Relaxed point defects in Hf7SiO16 (P1)

Each is one defect in a periodic cell, named by the atoms that it adds and removes. Nearby atoms may have rearranged, and its site needn't be the most stable one. Unless it was free, the lattice is the bulk crystal's, which may come from another functional.

C in place of one O atom (CHf28O63Si4, charge +3, atomic moments summing to 0.6 μB), loosely relaxed in r2SCAN:
96
Lattice="-6.8453 7.3323 0.0054 -0.9916 -0.922 -10.0242 -7.7716 -7.3639 0.0145" pbc="T T T"
Hf -8.229 -0.903 -10
Hf -4.93 -4.21 -9.95
C -11.465 0.197 -9.642
O -12.251 -2.352 -9.327
O -3.016 -0.644 -9.258
O -8.883 -6.102 -9.166
O -4.96 -2.299 -9.166
O -6.273 3.01 -9.155
O -6.806 -4.327 -9.122
O -10.27 -0.319 -9.147
O -8.296 1.275 -9.065
O -4.896 0.761 -8.841
O -12.011 1.111 -8.79
O -10.868 -4.468 -8.654
O -8.913 -2.623 -8.749
O -8.306 4.672 -8.714
O -10.217 2.973 -8.612
O -14.276 -0.837 -8.515
O -7.079 -0.858 -8.337
Hf -7.261 -6.177 -7.843
Hf -10.709 -2.375 -7.777
Hf -3.328 -2.356 -7.787
Hf -2.885 1.024 -7.779
Hf -6.664 1.148 -7.811
Hf -6.305 4.607 -7.755
Hf -6.732 -2.736 -7.666
Hf -10.033 1.187 -7.522
O -8.978 -6.571 -6.668
O -7.44 -4.474 -6.739
O -12.378 -3.029 -6.651
O -3.41 -0.681 -6.689
O -10.758 -0.635 -6.716
O -6.901 2.876 -6.745
O -5.04 -3.025 -6.595
O -8.43 0.85 -6.487
O -13.365 0.238 -6.153
O -10.136 -3.416 -6.119
O -7.751 -2.089 -6.052
O -6.021 0.176 -6.093
O -9.613 3.906 -6.074
O -7.272 5.273 -6.095
O -3.815 1.837 -5.988
O -11.089 1.872 -5.868
Si -11.67 -3.937 -5.275
Si -4.305 -3.833 -5.167
Hf -8.27 -7.696 -5.129
Hf -8.442 -3.867 -5.126
Hf -7.902 3.453 -5.111
Hf -7.724 -0.386 -5.048
Hf -4.388 -0.096 -4.992
Hf -11.744 -0.037 -4.99
O -5.371 3.381 -4.309
O -5.836 -4.024 -4.232
O -4.268 -2.07 -4.234
O -11.62 -1.964 -4.23
O -8.219 -5.633 -4.093
O -9.558 -0.265 -4.093
O -2.268 -0.299 -4.066
O -7.69 1.691 -3.996
O -10.411 -4.162 -3.883
O -9.893 3.147 -3.822
O -13.607 -0.463 -3.711
O -8.175 -2.491 -3.612
O -6.249 -0.504 -3.62
O -7.709 4.825 -3.604
O -4.268 1.115 -3.393
O -11.541 1.113 -3.283
Hf -6.116 -2.45 -2.861
Hf -10.081 -2.121 -2.864
Hf -9.497 1.339 -2.854
Hf -5.668 4.945 -2.923
Hf -2.267 1.373 -2.832
Hf -6.609 -5.802 -2.734
Hf -2.738 -2.092 -2.749
Hf -6.066 1.498 -2.604
O -8.357 -6.321 -1.686
O -6.74 -4.117 -1.685
O -4.484 -2.642 -1.72
O -11.831 -2.477 -1.69
O -6.184 3.253 -1.693
O -10.188 -0.452 -1.637
O -7.899 1.061 -1.589
O -2.934 -0.44 -1.523
O -9.481 -3.223 -1.225
O -9.047 3.923 -1.177
O -6.76 5.676 -1.187
O -7.071 -1.642 -1.125
O -3.188 1.941 -1.078
O -12.77 0.336 -1.04
O -5.323 0.542 -0.796
Si -11.349 -0.24 -0.498
Si -3.639 0.483 -0.223
Hf -7.826 -3.311 -0.121
Hf -3.504 3.697 -0.132
Hf -7.31 3.989 -0.098
Hf -0.074 0.001 -0.042

Cr in place of one Hf atom (CrHf27O64Si4, charge +2), loosely relaxed in r2SCAN:
96
Lattice="-6.8453 7.3323 0.0054 -0.9916 -0.922 -10.0242 -7.7716 -7.3639 0.0145" pbc="T T T"
Hf -15.567 -0.973 -9.968
O -4.683 -1.997 -9.393
O -12.314 -2.048 -9.154
O -10.26 -0.63 -9.235
O -8.767 -5.958 -9.096
O -6.696 -4.112 -9.062
O -8.292 1.147 -9.116
O -6.255 2.992 -9.079
O -2.679 -0.537 -9.007
O -8.919 -2.78 -8.811
O -4.97 0.653 -8.817
O -12.227 0.804 -8.787
O -8.317 4.573 -8.706
O -11.022 -4.481 -8.584
O -10.371 2.865 -8.58
O -7.005 -1.255 -8.381
O -14.445 -0.825 -8.279
Hf -10.735 -2.414 -7.863
Hf -3.336 -2.257 -7.928
Hf -7.176 -6.183 -7.821
Hf -10.142 0.926 -7.789
Hf -6.708 1.162 -7.753
Cr -6.923 -2.799 -7.656
Hf -2.838 1.045 -7.714
Hf -6.299 4.624 -7.691
O -5.408 -2.812 -7.15
O -7.469 -4.39 -6.812
O -10.776 -0.749 -6.704
O -8.492 0.631 -6.662
O -7.017 2.853 -6.712
O -12.426 -3.022 -6.57
O -3.44 -0.689 -6.639
O -8.984 -6.419 -6.525
O -7.781 -2.158 -6.212
O -10.168 -3.448 -6.114
O -6.081 0.133 -6.111
O -13.373 0.263 -6.077
O -9.886 3.963 -6.053
O -11.053 1.716 -5.959
O -7.365 5.264 -6.04
O -3.874 1.844 -5.94
Si -11.67 -3.925 -5.235
Hf -8.263 -7.661 -5.099
Hf -8.498 -3.922 -5.112
Hf -7.812 -0.416 -5.06
Si -11.007 3.125 -5.092
Hf -8.041 3.494 -5.093
Hf -11.74 -0.148 -5
Hf -4.408 -0.027 -4.983
O -5.647 -3.799 -4.526
O -5.371 3.332 -4.251
O -11.609 -2.036 -4.179
O -7.729 1.675 -4.086
O -8.105 -5.587 -3.986
O -4.209 -1.79 -3.997
O -9.602 -0.318 -4.033
O -2.179 -0.209 -4.003
O -10.373 -4.196 -3.875
O -9.877 3.062 -3.833
O -8.145 -2.458 -3.739
O -6.306 -0.457 -3.667
O -13.614 -0.529 -3.648
O -7.733 4.776 -3.555
O -11.607 1.134 -3.426
O -4.254 1.129 -3.333
Hf -5.979 -2.393 -2.955
Hf -5.654 4.893 -2.887
Hf -10.075 -2.072 -2.741
Hf -9.57 1.29 -2.72
Hf -2.235 1.413 -2.744
Hf -6.099 1.509 -2.678
Hf -2.706 -1.941 -2.648
Hf -6.551 -5.954 -2.543
O -6.588 -4.103 -1.797
O -11.793 -2.605 -1.706
O -4.449 -2.593 -1.681
O -6.183 3.214 -1.66
O -8.319 -6.3 -1.557
O -7.866 0.99 -1.645
O -10.241 -0.433 -1.51
O -2.858 -0.308 -1.523
O -9.434 -3.291 -1.201
O -7.083 -1.659 -1.249
O -8.966 4.095 -1.121
O -6.642 5.663 -1.136
O -10.505 1.902 -0.997
O -3.231 1.915 -1.003
O -12.64 0.523 -0.773
O -5.406 0.512 -0.823
Hf -7.707 -3.349 -0.226
Si -3.802 0.412 -0.222
Hf -3.912 -3.648 -0.068
Si -10.996 0.379 -0.124
Hf -3.533 3.649 -0.118
Hf -7.268 3.96 -0.092
Hf -7.322 -0.09 -0.042

Cr in place of one Hf atom (CrHf27O64Si4, atomic moments summing to 1.8 μB), loosely relaxed in r2SCAN:
96
Lattice="-6.8453 7.3323 0.0054 -0.9916 -0.922 -10.0242 -7.7716 -7.3639 0.0145" pbc="T T T"
O -10.229 -0.622 -9.197
O -2.907 -0.627 -9.175
O -6.276 3.033 -9.181
O -8.866 -6.039 -9.112
O -6.723 -4.331 -9.141
O -12.295 -2.046 -9.144
O -5.01 -1.989 -9.132
O -8.459 1.441 -9.149
O -12.263 0.714 -8.835
O -4.934 0.765 -8.822
O -8.374 4.473 -8.825
O -8.827 -2.775 -8.736
O -10.974 -4.461 -8.582
O -10.671 2.903 -8.481
O -7.229 -0.794 -8.359
O -14.538 -0.873 -8.333
Hf -3.383 -2.389 -7.875
Hf -6.796 1.221 -7.907
Hf -7.213 -6.176 -7.839
Hf -10.686 -2.374 -7.846
Hf -10.16 1.033 -7.778
Hf -2.864 1.01 -7.759
Hf -6.721 -2.698 -7.718
Hf -6.267 4.607 -7.732
O -7.365 -4.458 -6.737
O -10.71 -0.704 -6.689
O -3.4 -0.711 -6.679
O -6.903 2.887 -6.738
O -8.992 -6.481 -6.579
O -12.365 -3.021 -6.595
O -5.062 -2.955 -6.579
O -8.536 0.891 -6.598
O -6.065 0.24 -6.161
O -10.115 -3.436 -6.104
O -13.37 0.194 -6.136
O -9.664 3.902 -6.117
O -7.739 -2.072 -6.046
O -11.133 1.797 -5.954
O -3.809 1.815 -5.963
O -7.286 5.257 -6.043
Si -11.613 -3.96 -5.259
Si -4.315 -3.952 -5.283
Hf -8.263 -7.671 -5.124
Hf -8.416 -3.878 -5.105
Hf -7.783 -0.301 -5.141
Hf -7.977 3.453 -5.116
Hf -11.724 -0.095 -5.028
Hf -4.437 -0.075 -5.036
O -5.758 -3.967 -4.289
O -5.31 3.342 -4.264
O -11.586 -1.967 -4.159
O -4.237 -1.907 -4.097
O -8.144 -5.628 -4.025
O -9.532 -0.313 -4.037
O -2.191 -0.294 -3.991
O -7.684 1.712 -4.04
O -10.384 -4.223 -3.881
O -9.918 3.113 -3.888
O -13.628 -0.513 -3.672
O -6.304 -0.477 -3.686
O -8.156 -2.579 -3.548
O -7.711 4.736 -3.547
O -11.574 1.045 -3.372
O -4.256 1.067 -3.374
Hf -6.034 -2.426 -2.916
Hf -5.621 4.918 -2.934
Hf -9.563 1.333 -2.796
Hf -2.252 1.374 -2.785
Hf -10.056 -2.062 -2.736
Hf -2.7 -2.012 -2.696
Hf -6.54 -5.888 -2.612
Hf -6.075 1.489 -2.621
O -6.607 -4.119 -1.702
O -11.796 -2.655 -1.719
O -4.4 -2.664 -1.702
O -7.862 1.005 -1.664
O -8.326 -6.33 -1.621
O -6.234 3.251 -1.62
O -10.22 -0.458 -1.489
O -2.907 -0.424 -1.462
O -9.439 -3.256 -1.151
O -7.035 -1.658 -1.165
O -6.644 5.656 -1.193
O -10.477 1.865 -1.031
O -3.186 1.889 -1.027
O -8.822 4.145 -0.981
O -12.666 0.504 -0.815
O -5.36 0.567 -0.82
Hf -7.714 -3.345 -0.156
Cr -7.182 4.073 -0.242
Si -11.019 0.356 -0.141
Si -3.728 0.401 -0.132
Hf -10.807 3.575 -0.075
Hf -3.498 3.627 -0.115
Hf -7.332 -0.024 -0.016
Hf -6.871 7.281 -0.006

Cr in place of one Hf atom (CrHf27O64Si4, charge -2, atomic moments summing to 3.5 μB), loosely relaxed in r2SCAN:
96
Lattice="-6.8453 7.3323 0.0054 -0.9916 -0.922 -10.0242 -7.7716 -7.3639 0.0145" pbc="T T T"
Hf -8.303 -0.922 -10
Hf -7.851 6.319 -10.016
O -12.28 -2.049 -9.161
O -4.987 -2.023 -9.155
O -10.233 -0.633 -9.193
O -2.929 -0.616 -9.223
O -8.853 -6.05 -9.114
O -6.723 -4.329 -9.147
O -8.435 1.322 -9.108
O -6.145 3.006 -9.056
O -12.236 0.711 -8.806
O -4.917 0.74 -8.812
O -8.813 -2.755 -8.714
O -8.338 4.604 -8.666
O -10.909 -4.463 -8.607
O -10.631 2.899 -8.498
O -14.467 -0.847 -8.339
O -7.176 -0.822 -8.329
Hf -10.69 -2.368 -7.851
Hf -3.345 -2.4 -7.889
Hf -6.773 1.223 -7.886
Hf -7.195 -6.184 -7.846
Hf -10.15 1.033 -7.786
Hf -2.853 0.998 -7.774
Hf -6.704 -2.721 -7.723
Hf -6.29 4.61 -7.734
O -7.379 -4.468 -6.738
O -10.711 -0.703 -6.68
O -3.408 -0.712 -6.701
O -6.931 2.885 -6.711
O -8.989 -6.509 -6.583
O -12.347 -3.019 -6.627
O -5.062 -2.976 -6.585
O -8.538 0.874 -6.582
O -10.11 -3.436 -6.115
O -13.367 0.218 -6.114
O -6.062 0.251 -6.142
O -9.656 3.92 -6.098
O -7.726 -2.083 -6.037
O -3.806 1.811 -6
O -7.252 5.267 -6.025
O -11.122 1.815 -5.942
Si -11.622 -3.967 -5.293
Si -4.316 -3.919 -5.266
Hf -8.261 -7.684 -5.095
Hf -8.426 -3.889 -5.107
Hf -7.792 -0.306 -5.141
Hf -7.971 3.472 -5.096
Hf -11.722 -0.072 -5.012
Hf -4.426 -0.096 -5.036
O -5.793 -3.985 -4.295
O -5.3 3.385 -4.346
O -4.274 -1.962 -4.167
O -11.568 -1.934 -4.142
O -8.16 -5.629 -4.017
O -9.526 -0.284 -4.019
O -2.232 -0.275 -4.037
O -7.693 1.719 -4.031
O -10.398 -4.235 -3.903
O -9.937 3.122 -3.878
O -13.618 -0.501 -3.664
O -6.313 -0.504 -3.706
O -8.192 -2.575 -3.563
O -7.723 4.798 -3.569
O -11.575 1.063 -3.353
O -4.269 1.068 -3.398
Hf -6.097 -2.431 -2.94
Hf -5.63 4.884 -2.899
Hf -9.557 1.362 -2.768
Hf -2.267 1.359 -2.788
Hf -2.752 -2.059 -2.674
Hf -10.061 -2.037 -2.725
Hf -6.557 -5.906 -2.592
Hf -6.082 1.468 -2.601
O -6.12 3.205 -1.786
O -6.677 -4.122 -1.715
O -11.772 -2.624 -1.703
O -4.539 -2.592 -1.715
O -8.342 -6.362 -1.623
O -7.872 0.998 -1.639
O -10.222 -0.438 -1.486
O -2.937 -0.408 -1.498
O -9.433 -3.251 -1.158
O -7.09 -1.643 -1.159
O -6.608 5.676 -1.179
O -9.054 4.121 -1.138
O -10.509 1.859 -1.017
O -3.19 1.895 -1.032
O -12.665 0.523 -0.803
O -5.352 0.548 -0.798
Cr -7.154 4.022 -0.197
Hf -3.91 -3.705 -0.144
Hf -7.724 -3.332 -0.135
Si -11.022 0.367 -0.131
Si -3.705 0.392 -0.129
Hf -3.491 3.633 -0.114

Cr in place of one Hf atom (CrHf27O64Si4, charge -1, atomic moments summing to 2.7 μB), loosely relaxed in r2SCAN:
96
Lattice="-6.8453 7.3323 0.0054 -0.9916 -0.922 -10.0242 -7.7716 -7.3639 0.0145" pbc="T T T"
O -6.701 -4.329 -9.151
O -12.298 -2.054 -9.156
O -10.232 -0.639 -9.2
O -2.918 -0.599 -9.183
O -6.275 3.03 -9.179
O -8.859 -6.023 -9.104
O -4.999 -1.989 -9.134
O -8.45 1.382 -9.132
O -12.242 0.708 -8.821
O -4.94 0.768 -8.816
O -8.824 -2.777 -8.732
O -8.378 4.546 -8.747
O -10.978 -4.458 -8.578
O -10.644 2.9 -8.469
O -14.511 -0.853 -8.336
O -7.213 -0.814 -8.345
Hf -10.692 -2.378 -7.854
Hf -3.369 -2.383 -7.876
Hf -6.796 1.209 -7.892
Hf -7.196 -6.173 -7.846
Hf -10.157 1.026 -7.782
Hf -2.861 1.018 -7.752
Hf -6.707 -2.715 -7.724
Hf -6.291 4.614 -7.737
O -7.364 -4.463 -6.738
O -10.713 -0.712 -6.688
O -3.397 -0.705 -6.676
O -6.917 2.885 -6.739
O -8.988 -6.483 -6.574
O -12.369 -3.019 -6.613
O -5.061 -2.964 -6.577
O -8.539 0.876 -6.588
O -6.063 0.236 -6.153
O -10.117 -3.438 -6.112
O -13.37 0.202 -6.127
O -9.662 3.909 -6.108
O -7.737 -2.084 -6.048
O -11.129 1.794 -5.953
O -3.811 1.818 -5.97
O -7.28 5.263 -6.046
Si -11.622 -3.952 -5.269
Si -4.31 -3.952 -5.281
Hf -8.264 -7.678 -5.109
Hf -8.422 -3.885 -5.109
Hf -7.786 -0.315 -5.14
Hf -7.977 3.459 -5.109
Hf -11.727 -0.097 -5.024
Hf -4.433 -0.088 -5.022
O -5.761 -3.976 -4.296
O -5.314 3.352 -4.301
O -11.579 -1.974 -4.169
O -4.238 -1.92 -4.101
O -8.146 -5.628 -4.02
O -9.533 -0.311 -4.033
O -2.2 -0.28 -3.997
O -7.692 1.709 -4.045
O -10.387 -4.225 -3.887
O -9.925 3.101 -3.893
O -13.624 -0.515 -3.669
O -6.307 -0.496 -3.702
O -8.167 -2.58 -3.558
O -7.717 4.77 -3.57
O -11.577 1.043 -3.368
O -4.262 1.071 -3.378
Hf -6.044 -2.429 -2.933
Hf -5.634 4.893 -2.922
Hf -9.561 1.336 -2.789
Hf -2.26 1.371 -2.782
Hf -10.057 -2.06 -2.737
Hf -6.546 -5.903 -2.604
Hf -2.702 -2.033 -2.647
Hf -6.086 1.486 -2.62
O -6.631 -4.123 -1.723
O -11.786 -2.649 -1.721
O -4.454 -2.639 -1.703
O -7.868 0.986 -1.662
O -6.222 3.229 -1.728
O -8.334 -6.338 -1.618
O -10.228 -0.457 -1.492
O -2.919 -0.401 -1.466
O -7.043 -1.65 -1.169
O -6.61 5.671 -1.174
O -9.433 -3.247 -1.145
O -10.486 1.857 -1.028
O -3.193 1.903 -1.026
O -8.915 4.159 -1.031
O -12.666 0.517 -0.806
O -5.361 0.568 -0.806
Hf -7.697 -3.339 -0.162
Cr -7.117 4.069 -0.193
Si -11.02 0.359 -0.139
Si -3.727 0.409 -0.126
Hf -10.738 3.601 -0.108
Hf -3.498 3.637 -0.114
Hf -7.323 -0.018 -0.004
Hf -6.876 7.274 0.006

Cr in place of one Hf atom (CrHf27O64Si4, charge +1, atomic moments summing to 0.9 μB), loosely relaxed in r2SCAN:
96
Lattice="-6.8453 7.3323 0.0054 -0.9916 -0.922 -10.0242 -7.7716 -7.3639 0.0145" pbc="T T T"
Hf -15.571 -0.976 -9.955
O -4.721 -2.001 -9.424
O -12.301 -2.067 -9.151
O -10.239 -0.663 -9.219
O -8.796 -5.994 -9.108
O -6.711 -4.249 -9.125
O -8.348 1.191 -9.117
O -6.256 2.985 -9.109
O -2.706 -0.56 -9.021
O -8.859 -2.808 -8.758
O -12.214 0.747 -8.769
O -4.948 0.665 -8.841
O -8.338 4.57 -8.71
O -11.023 -4.48 -8.554
O -10.411 2.876 -8.574
O -7.097 -1.057 -8.349
O -14.44 -0.837 -8.285
Hf -10.713 -2.42 -7.856
Hf -3.388 -2.276 -7.943
Hf -7.18 -6.16 -7.84
Hf -10.152 0.936 -7.797
Hf -6.72 1.097 -7.799
Hf -2.841 1.033 -7.723
Hf -6.29 4.601 -7.708
Cr -6.977 -2.772 -7.592
O -5.424 -2.79 -7.167
O -7.483 -4.383 -6.795
O -10.753 -0.752 -6.694
O -3.46 -0.696 -6.654
O -6.999 2.843 -6.731
O -12.411 -3.017 -6.574
O -8.532 0.74 -6.613
O -8.978 -6.449 -6.549
O -10.154 -3.44 -6.099
O -7.812 -2.102 -6.142
O -6.085 0.183 -6.098
O -13.367 0.261 -6.087
O -9.894 3.955 -6.064
O -7.36 5.251 -6.06
O -11.084 1.718 -5.964
O -3.841 1.846 -5.936
Si -11.653 -3.92 -5.234
Hf -8.256 -7.674 -5.119
Hf -8.486 -3.902 -5.082
Hf -7.821 -0.355 -5.072
Si -11.017 3.119 -5.097
Hf -8.042 3.48 -5.123
Hf -11.737 -0.154 -5
Hf -4.414 -0.013 -4.995
O -5.653 -3.795 -4.525
O -5.352 3.336 -4.263
O -11.591 -2.034 -4.176
O -7.728 1.7 -4.064
O -8.102 -5.601 -3.996
O -4.222 -1.771 -4
O -9.586 -0.311 -4.008
O -2.179 -0.22 -4.028
O -10.36 -4.199 -3.862
O -9.886 3.06 -3.838
O -8.147 -2.486 -3.663
O -13.607 -0.535 -3.663
O -6.317 -0.452 -3.665
O -7.726 4.77 -3.58
O -11.6 1.131 -3.427
O -4.25 1.13 -3.341
Hf -5.995 -2.392 -2.956
Hf -5.643 4.888 -2.901
Hf -2.225 1.396 -2.766
Hf -10.066 -2.069 -2.719
Hf -2.7 -1.96 -2.671
Hf -9.558 1.299 -2.698
Hf -6.099 1.501 -2.668
Hf -6.547 -5.968 -2.547
O -6.597 -4.117 -1.821
O -11.787 -2.626 -1.704
O -4.447 -2.612 -1.707
O -6.19 3.224 -1.678
O -8.317 -6.318 -1.567
O -7.857 0.994 -1.626
O -10.243 -0.429 -1.496
O -2.858 -0.323 -1.546
O -9.419 -3.251 -1.15
O -7.046 -1.664 -1.221
O -8.961 4.097 -1.135
O -6.627 5.673 -1.147
O -10.504 1.899 -0.98
O -3.2 1.911 -1.018
O -5.389 0.539 -0.855
O -12.638 0.523 -0.771
Hf -7.644 -3.36 -0.209
Si -3.795 0.407 -0.246
Hf -3.937 -3.646 -0.065
Si -10.993 0.372 -0.105
Hf -3.508 3.637 -0.105
Hf -7.273 3.972 -0.103
Hf -7.28 -0.096 0.007

Cr in place of one Hf atom (CrHf27O64Si4, charge -4, atomic moments summing to 3.5 μB), loosely relaxed in r2SCAN:
96
Lattice="-6.8453 7.3323 0.0054 -0.9916 -0.922 -10.0242 -7.7716 -7.3639 0.0145" pbc="T T T"
Hf -1.047 -0.902 -9.881
O -3.126 -0.627 -9.396
O -5.055 -2.055 -9.191
O -10.222 -0.676 -9.182
O -8.393 1.301 -9.158
O -6.238 3.012 -9.16
O -8.791 -6.112 -9.145
O -6.696 -4.364 -9.129
O -12.285 -2.079 -9.06
O -4.93 0.814 -8.808
O -8.761 -2.781 -8.674
O -12.194 0.719 -8.72
O -10.433 2.895 -8.69
O -10.816 -4.452 -8.621
O -8.229 4.6 -8.64
O -14.38 -0.842 -8.26
O -7.187 -0.809 -8.344
Hf -3.356 -2.321 -7.938
Hf -6.738 1.195 -7.865
Hf -7.161 -6.192 -7.79
Hf -10.648 -2.406 -7.81
Hf -2.825 0.859 -7.821
Hf -10.168 1.001 -7.79
Hf -6.714 -2.693 -7.727
Hf -6.219 4.617 -7.725
O -6.913 2.89 -6.754
O -7.364 -4.444 -6.731
O -10.718 -0.709 -6.674
O -3.538 -0.692 -6.714
O -8.943 -6.502 -6.553
O -12.308 -3.059 -6.58
O -5.025 -2.994 -6.641
O -8.549 0.86 -6.627
O -9.599 3.871 -6.291
O -6.086 0.274 -6.142
O -10.065 -3.402 -6.048
O -7.673 -2.047 -5.996
O -13.312 0.254 -6.046
O -11.101 1.811 -5.987
O -7.179 5.272 -6.005
O -3.745 1.837 -5.907
Si -4.285 -3.932 -5.354
Si -11.586 -3.947 -5.221
Hf -8.22 -7.659 -5.089
Hf -8.366 -3.881 -5.078
Hf -7.853 -0.238 -5.08
Hf -7.985 3.505 -5.135
Hf -4.453 0.024 -5.043
Hf -11.652 -0.065 -4.937
O -5.781 -3.901 -4.375
O -5.286 3.385 -4.272
O -7.576 1.766 -4.187
O -11.595 -1.969 -4.128
O -4.378 -1.777 -4.123
O -9.593 -0.35 -4.059
O -2.248 -0.267 -4.098
O -8.13 -5.635 -3.985
O -9.949 3.389 -4.04
O -10.369 -4.208 -3.839
O -13.6 -0.509 -3.605
O -6.404 -0.454 -3.642
O -7.71 4.832 -3.568
O -8.179 -2.587 -3.519
O -4.304 1.12 -3.361
O -11.59 1.137 -3.34
Hf -6.105 -2.415 -2.964
Hf -5.64 4.9 -2.878
Hf -2.804 -2.088 -2.836
Hf -2.28 1.337 -2.784
Hf -10.073 -2.081 -2.694
Hf -6.17 1.514 -2.667
Cr -9.671 1.227 -2.645
Hf -6.552 -5.957 -2.507
O -4.524 -2.69 -1.765
O -6.676 -4.144 -1.7
O -11.801 -2.766 -1.703
O -7.87 0.973 -1.675
O -6.3 3.252 -1.716
O -8.376 -6.386 -1.592
O -3.016 -0.448 -1.612
O -10.293 -0.64 -1.346
O -9.425 -3.34 -1.17
O -9.032 4.128 -1.205
O -7.075 -1.685 -1.13
O -3.226 1.878 -1.057
O -6.577 5.711 -1.104
O -10.471 1.794 -0.93
O -5.377 0.557 -0.816
O -12.651 0.51 -0.729
Si -3.724 0.34 -0.218
Hf -10.803 3.573 -0.167
Hf -7.752 -3.36 -0.108
Si -10.987 0.314 -0.09
Hf -3.456 3.574 -0.069
Hf -7.352 4.091 -0.125
Hf -7.299 -0.003 -0.041

Cr in place of one Hf atom (CrHf27O64Si4, charge -3, atomic moments summing to 2.7 μB), loosely relaxed in r2SCAN:
96
Lattice="-6.8453 7.3323 0.0054 -0.9916 -0.922 -10.0242 -7.7716 -7.3639 0.0145" pbc="T T T"
Hf -1.006 -0.921 -9.983
O -2.993 -0.635 -9.287
O -5.027 -2.024 -9.174
O -10.215 -0.658 -9.165
O -6.25 3.023 -9.161
O -8.818 -6.073 -9.119
O -6.694 -4.35 -9.117
O -12.322 -2.045 -9.056
O -8.399 1.308 -9.145
O -12.234 0.701 -8.753
O -4.93 0.786 -8.823
O -8.777 -2.783 -8.687
O -8.328 4.595 -8.73
O -10.897 -4.429 -8.577
O -10.497 2.876 -8.649
O -14.476 -0.846 -8.295
O -7.192 -0.818 -8.349
Hf -3.389 -2.349 -7.907
Hf -6.736 1.183 -7.853
Hf -7.186 -6.185 -7.795
Hf -10.669 -2.387 -7.828
Hf -10.179 0.993 -7.778
Hf -2.857 0.97 -7.787
Hf -6.73 -2.698 -7.711
Hf -6.245 4.622 -7.716
O -6.937 2.896 -6.76
O -7.385 -4.452 -6.72
O -10.726 -0.71 -6.667
O -3.479 -0.698 -6.711
O -8.97 -6.522 -6.564
O -12.343 -3.036 -6.586
O -5.043 -3 -6.624
O -8.546 0.856 -6.624
O -9.623 3.871 -6.266
O -6.071 0.243 -6.155
O -10.091 -3.403 -6.071
O -13.331 0.23 -6.072
O -7.693 -2.054 -5.992
O -11.114 1.806 -5.979
O -7.232 5.274 -6.027
O -3.773 1.842 -5.934
Si -4.27 -3.948 -5.329
Si -11.598 -3.939 -5.238
Hf -8.23 -7.665 -5.089
Hf -8.404 -3.868 -5.078
Hf -7.847 -0.239 -5.081
Hf -7.999 3.485 -5.109
Hf -4.443 -0.005 -5.043
Hf -11.662 -0.075 -4.945
O -5.755 -3.94 -4.329
O -5.29 3.385 -4.289
O -7.541 1.745 -4.191
O -11.588 -1.973 -4.131
O -4.343 -1.801 -4.112
O -9.576 -0.364 -4.053
O -2.233 -0.274 -4.06
O -8.128 -5.628 -4.01
O -9.921 3.358 -4.016
O -10.371 -4.221 -3.864
O -6.368 -0.471 -3.661
O -13.585 -0.495 -3.63
O -7.693 4.832 -3.57
O -8.168 -2.602 -3.505
O -4.288 1.104 -3.369
O -11.568 1.104 -3.341
Hf -6.085 -2.42 -2.952
Hf -5.612 4.907 -2.915
Hf -2.78 -2.075 -2.805
Hf -2.271 1.35 -2.786
Hf -10.062 -2.059 -2.687
Hf -6.155 1.485 -2.666
Hf -6.523 -5.898 -2.58
Cr -9.661 1.208 -2.646
O -6.626 -4.13 -1.682
O -11.794 -2.754 -1.715
O -4.5 -2.649 -1.742
O -7.864 0.975 -1.672
O -6.254 3.243 -1.731
O -8.342 -6.346 -1.618
O -2.957 -0.441 -1.557
O -10.293 -0.63 -1.329
O -9.423 -3.326 -1.155
O -9.005 4.153 -1.152
O -7.066 -1.678 -1.144
O -6.581 5.707 -1.147
O -3.203 1.87 -1.045
O -10.473 1.804 -0.947
O -12.667 0.523 -0.766
O -5.364 0.55 -0.82
Si -3.721 0.361 -0.193
Hf -10.81 3.561 -0.16
Hf -7.296 4.027 -0.158
Hf -7.727 -3.353 -0.12
Si -11.019 0.332 -0.099
Hf -3.46 3.581 -0.074
Hf -7.31 -0.012 -0.035
